Relaxed surfaces of PtLi2Al (F-43m)

Miller indices refer to the conventional cell with roughly a = 6.0 Å. A slab's termination, or an adsorbate's site, needn't be the most stable one. Unless it was free, the lattice is the bulk crystal's, which may come from another functional.

A (111) slab (5 Al, 10 Li and 5 Pt atoms), relaxed in r2SCAN with the first 10 atoms held:
20
Lattice="4.251 0 0 -2.1255 3.6815 0 0 0 30.7071" pbc="T T F"
Al 0 0 11.449
Pt 0 2.454 12.316
Li 2.126 1.227 13.184
Li 0 0 14.052
Al 0 2.454 14.92
Pt 2.126 1.227 15.787
Li 0 0 16.655
Li 0 2.454 17.523
Al 2.126 1.227 18.391
Pt 0 0 19.258
Li 0 2.454 7.041
Al 2.126 1.227 8.223
Pt 0 0 8.779
Li 0 2.454 9.74
Li 2.126 1.227 10.725
Li 0 2.454 20.06
Li 2.126 1.227 21.015
Al 0 0 21.985
Pt 0 2.454 22.499
Li 2.126 1.227 23.737

A (110) slab (7 Al, 14 Li and 7 Pt atoms), relaxed in r2SCAN:
28
Lattice="4.251 0 0 0 6.0119 0 0 0 26.9731" pbc="T T F"
Li 2.126 4.644 6.866
Li 0 2.975 7.033
Al 2.126 1.373 7.221
Pt 0 0.095 7.344
Pt 2.126 3.024 9.146
Al 0 4.481 9.239
Li 0 1.526 9.33
Li 2.126 5.925 9.304
Al 2.126 1.521 11.338
Li 0 3.021 11.376
Li 2.126 4.48 11.354
Pt 0 6.003 11.381
Li 2.126 0.014 13.487
Li 0 1.513 13.487
Pt 2.126 3.004 13.487
Al 0 4.505 13.487
Al 2.126 1.521 15.635
Li 0 3.021 15.597
Li 2.126 4.48 15.619
Pt 0 6.003 15.592
Li 0 1.526 17.643
Al 0 4.481 17.735
Li 2.126 5.925 17.669
Pt 2.126 3.024 17.827
Pt 0 0.095 19.629
Al 2.126 1.373 19.752
Li 0 2.975 19.94
Li 2.126 4.644 20.107

A (331) slab (8 Al, 16 Li and 8 Pt atoms), relaxed in r2SCAN with the first 12 atoms held:
32
Lattice="4.251 0 0 2.1255 9.2649 0 0 0 24.9089" pbc="T T F"
Pt 4.251 6.827 10.558
Li 2.126 5.364 10.903
Li 4.251 3.901 11.248
Al 2.126 2.438 11.592
Pt 4.251 0.975 11.937
Li 4.251 8.777 12.282
Li 2.126 7.314 12.627
Al 4.251 5.852 12.972
Pt 2.126 4.389 13.316
Li 4.251 2.926 13.661
Li 2.126 1.463 14.006
Al 0 0 14.351
Li 4.253 3.047 7.017
Al 2.127 1.42 7.639
Li 4.251 7.909 7.932
Pt 4.252 0.188 8.006
Li 2.125 6.274 8.272
Al 4.251 4.861 8.97
Pt 2.125 3.481 9.096
Li 4.25 2.025 9.605
Li 2.125 0.432 9.98
Al 2.126 8.248 10.204
Pt 4.249 7.858 14.775
Li 2.123 6.363 14.968
Li 4.25 4.771 15.336
Al 2.125 3.352 15.839
Pt 4.25 1.983 15.901
Li 2.124 0.669 16.666
Li 2.125 8.294 16.851
Al 4.251 6.658 17.029
Pt 2.125 5.415 17.207
Li 4.25 3.776 17.936
